Crystal record: Ba2Sc2P2N (I4/mmm)

Ba2Sc2P2N was modelled from Ba2Sc2P2O (I4/mmm; itself a constructed crystal) by replacing O by N. Relaxed with PBEsol (VASP) in place of PBEsol (our DFT code), this cell has proportions that differ by 2%, so its geometry is uncertain.

How was it computed?
PBEsol: plane-wave DFT (our DFT code), gave the structure
HSE06: hybrid DFT (our DFT code), at the PBEsol geometry
SevenNet-l3i5: machine-learned potential, relaxed for itself
r2SCAN: meta-GGA DFT (our DFT code), relaxed for itself

Computing times, on virtual CPUs of a shared AMD EPYC server
Method | k-points | One run
PBEsol (our DFT code) | 9×9×9 | 47 s on 1 CPU
r2SCAN (our DFT code) | 9×9×9 | 53 s on 1 CPU
HSE06 (our DFT code) | 7×7×7 | 35 s on 6 CPUs
HISS (our DFT code) | 7×7×7 | 35 s on 6 CPUs
SevenNet-l3i5 | n/a | under 1 s on 1 CPU
One run is the wall time to compute the 7-atom cell from scratch, at fixed geometry with those k-points, plus any analysis of its bands, orbitals and charges, which differs between methods.

The formation energy's elemental references include orthorhombic P. HSE06 tends to make a metal's bands too wide and its moments too large, so a GGA is often nearer to measurement. The density of states is a broadened average over interpolated bands, and can be 20% or more from the value at the Fermi level itself.

Where are the atoms?
The crystal is tetragonal (I4/mmm). Its primitive cell in POSCAR format:
Ba2Sc2P2N
1.0
0 -4.2886 0
-4.2886 0 0
2.1443 -2.1443 -9.8034
N P Sc Ba
1 2 2 2
Direct
0 0 0
0.4091 0.5909 0.1819
0.5909 0.4091 0.8181
0.5 0 0
0 0.5 0
0.1477 0.8523 0.7047
0.8523 0.1477 0.2953

What does the calculation predict?
Property | PBEsol | HSE06 | SevenNet-l3i5 | r2SCAN
Formation energy (eV/atom) | −1.385 | n/a | −1.402 | −1.527
Volume per atom (Å³) | 25.76 | n/a | 26.68 | 28.73
Bulk modulus (GPa) | 26 | n/a | 28 | 28
Density of states at E_F (states/eV per atom) | 0.49 | 0.39 | n/a | 0.41
Shear modulus (GPa) | 22 | n/a | 16 | 18
Debye temperature from elasticity (K) | 257 | n/a | 223 | 243
Highest phonon at Γ (cm⁻¹) | 472 | n/a | 444 | 449

It has no band gap in PBEsol. It has none in HSE06 or HISS either. Local-orbital WC in the program SIESTA has no result, as it relaxes the parent to another structure.

What is known of its stability?
At 0 K, r2SCAN finds no imaginary vibration at the zone centre, though SevenNet-l3i5 finds it unstable, with imaginary vibration in a supercell of 28 atoms (down to 33i cm⁻¹).